Relaxed point defects in VTa2B6 (P6/mmm)

Each is one defect in a periodic cell, named by the atoms that it adds and removes. Nearby atoms may have rearranged, and its site needn't be the most stable one. Unless it was free, the lattice is the bulk crystal's, which may come from another functional.

One interstitial H atom (B12HTa4V2, net moment 2.3 μB), relaxed in r2SCAN with the lattice free:
19
Lattice="5.2946 0 0.0029 7.9419 4.5855 0.0044 0.0038 0 6.6345" pbc="T T T"
V 5.286 0.017 0.031
Ta 7.926 1.549 0.037
Ta 10.573 3.072 0.039
B 3.539 0.017 1.623
B 1.738 0.017 1.684
B 4.41 1.527 1.681
B 6.155 1.526 1.683
B 7.058 3.094 1.683
B 8.803 3.094 1.684
V 0.051 0.017 3.344
Ta 7.911 1.578 3.346
Ta 10.558 3.042 3.347
H 3.632 0.017 3.569
B 1.728 0.017 5.033
B 4.419 1.542 5.043
B 6.157 1.527 5.022
B 7.067 3.078 5.045
B 8.805 3.093 5.024
B 3.545 0.017 5.063
